Relaxed crystal structures

Mg2AsBr (I-42d), relaxed in HSE06:
{"group": "I-42d", "cell": {"a": 6.039, "c": 12.602}, "sites": [["As", "4a", 0, 0, 0], ["Br", "4b", 0, 0, 0.5], ["Mg", "8d", 0.2056, 0.25, 0.125]]}

Mg2AsBr (R-3m), relaxed in HSE06:
{"group": "R-3m", "cell": {"a": 4.017, "c": 19.627}, "sites": [["As", "3a", 0, 0, 0], ["Br", "3b", 0, 0, 0.5], ["Mg", "6c", 0, 0, 0.2704]]}

SrMgAsF (P4/nmm), relaxed in HSE06:
{"group": "P4/nmm", "origin": 2, "cell": {"a": 4.262, "c": 9.203}, "sites": [["F", "2a", 0.75, 0.25, 0], ["Mg", "2b", 0.75, 0.25, 0.5], ["Sr", "2c", 0.25, 0.25, 0.1438], ["As", "2c", 0.25, 0.25, 0.6733]]}

Ca2AsI (R-3m), relaxed in HSE06:
{"group": "R-3m", "cell": {"a": 4.396, "c": 22.419}, "sites": [["As", "3a", 0, 0, 0], ["I", "3b", 0, 0, 0.5], ["Ca", "6c", 0, 0, 0.2691]]}

Ca2AsI (Fd-3m), relaxed in HSE06:
{"group": "Fd-3m", "origin": 2, "cell": {"a": 12.554}, "sites": [["As", "16c", 0, 0, 0], ["I", "16d", 0.5, 0.5, 0.5], ["Ca", "32e", 0.2319, 0.2319, 0.2319]]}

CaMgAsI (P-3m1), relaxed in HSE06:
{"group": "P-3m1", "cell": {"a": 4.391, "c": 14.978}, "sites": [["Ca", "2c", 0, 0, 0.2627], ["Mg", "2d", "1/3", "2/3", 0.5634], ["As", "2d", "1/3", "2/3", 0.3819], ["I", "2d", "1/3", "2/3", 0.8584]]}

Ca2MgCdAs2I2 (P3m1), relaxed in HSE06:
{"group": "P3m1", "cell": {"a": 4.414, "c": 14.992}, "sites": [["Ca", "1a", 0, 0, 0.262], ["Ca", "1a", 0, 0, 0.7391], ["Cd", "1b", "1/3", "2/3", 0.5635], ["Mg", "1c", "2/3", "1/3", 0.4375], ["As", "1b", "1/3", "2/3", 0.3788], ["As", "1c", "2/3", "1/3", 0.6223], ["I", "1b", "1/3", "2/3", 0.8595], ["I", "1c", "2/3", "1/3", 0.1418]]}

Ca2MgZnAs2I2 (P3m1), relaxed in HSE06:
{"group": "P3m1", "cell": {"a": 4.318, "c": 14.943}, "sites": [["Ca", "1a", 0, 0, 0.262], ["Ca", "1a", 0, 0, 0.7327], ["Zn", "1b", "1/3", "2/3", 0.559], ["Mg", "1c", "2/3", "1/3", 0.4371], ["As", "1b", "1/3", "2/3", 0.3819], ["As", "1c", "2/3", "1/3", 0.6135], ["I", "1b", "1/3", "2/3", 0.8565], ["I", "1c", "2/3", "1/3", 0.1384]]}

Ca4Mg3CdAs4I4 (P-3m1), relaxed in HSE06:
{"group": "P-3m1", "cell": {"a": 8.804, "c": 14.986}, "sites": [["Ca", "2c", 0, 0, 0.2591], ["Ca", "6i", 0.4988, 0.5012, 0.2631], ["Cd", "2d", "1/3", "2/3", 0.435], ["Mg", "6i", 0.1676, 0.8324, 0.5627], ["As", "2d", "1/3", "2/3", 0.6213], ["As", "6i", 0.1636, 0.8364, 0.3808], ["I", "2d", "1/3", "2/3", 0.1412], ["I", "6i", 0.1679, 0.8321, 0.8586]]}

Ca2MgZnAs2Cl2 (P3m1), relaxed in r2SCAN:
{"group": "P3m1", "cell": {"a": 4.204, "c": 12.995}, "sites": [["Ca", "1a", 0, 0, 0.224], ["Ca", "1a", 0, 0, 0.7729], ["Zn", "1b", "1/3", "2/3", 0.5691], ["Mg", "1c", "2/3", "1/3", 0.4301], ["As", "1b", "1/3", "2/3", 0.3642], ["As", "1c", "2/3", "1/3", 0.6326], ["Cl", "1b", "1/3", "2/3", 0.8755], ["Cl", "1c", "2/3", "1/3", 0.1212]]}

Ca2MgCdAs2Cl2 (P3m1), relaxed in r2SCAN:
{"group": "P3m1", "cell": {"a": 4.309, "c": 12.998}, "sites": [["Ca", "1a", 0, 0, 0.22], ["Ca", "1a", 0, 0, 0.7792], ["Cd", "1b", "1/3", "2/3", 0.5713], ["Mg", "1c", "2/3", "1/3", 0.427], ["As", "1b", "1/3", "2/3", 0.3576], ["As", "1c", "2/3", "1/3", 0.6422], ["Cl", "1b", "1/3", "2/3", 0.8783], ["Cl", "1c", "2/3", "1/3", 0.1216]]}

Ca2MgZnAs2Cl2 (P3m1), relaxed in HSE06:
{"group": "P3m1", "cell": {"a": 4.223, "c": 13.628}, "sites": [["Ca", "1a", 0, 0, 0.231], ["Ca", "1a", 0, 0, 0.7555], ["Zn", "1b", "1/3", "2/3", 0.5608], ["Mg", "1c", "2/3", "1/3", 0.4273], ["As", "1b", "1/3", "2/3", 0.3649], ["As", "1c", "2/3", "1/3", 0.6213], ["Cl", "1b", "1/3", "2/3", 0.8527], ["Cl", "1c", "2/3", "1/3", 0.1337]]}

Ca2MgZnAs2Cl2 (P21/m), relaxed in HSE06:
{"group": "P2_1/m", "cell": {"a": 7.333, "b": 4.223, "c": 13.6, "beta": 89.72}, "sites": [["Ca", "2e", 0.251, 0.25, 0.2376], ["Ca", "2e", 0.2521, 0.25, 0.7631], ["Zn", "2e", 0.5841, 0.25, 0.5682], ["Mg", "2e", 0.9127, 0.25, 0.4325], ["As", "2e", 0.5759, 0.25, 0.3739], ["As", "2e", 0.912, 0.25, 0.6298], ["Cl", "2e", 0.5809, 0.25, 0.8605], ["Cl", "2e", 0.9159, 0.25, 0.1406]]}

Ca2MgZnAs2Cl2 (R3m), relaxed in HSE06:
{"group": "R3m", "cell": {"a": 4.227, "c": 39.444}, "sites": [["Ca", "3a", 0, 0, 0.0777], ["Ca", "3a", 0, 0, 0.2589], ["Zn", "3a", 0, 0, 0.8583], ["Mg", "3a", 0, 0, 0.4788], ["As", "3a", 0, 0, 0.7906], ["As", "3a", 0, 0, 0.5459], ["Cl", "3a", 0, 0, 0.3776], ["Cl", "3a", 0, 0, 0.959]]}
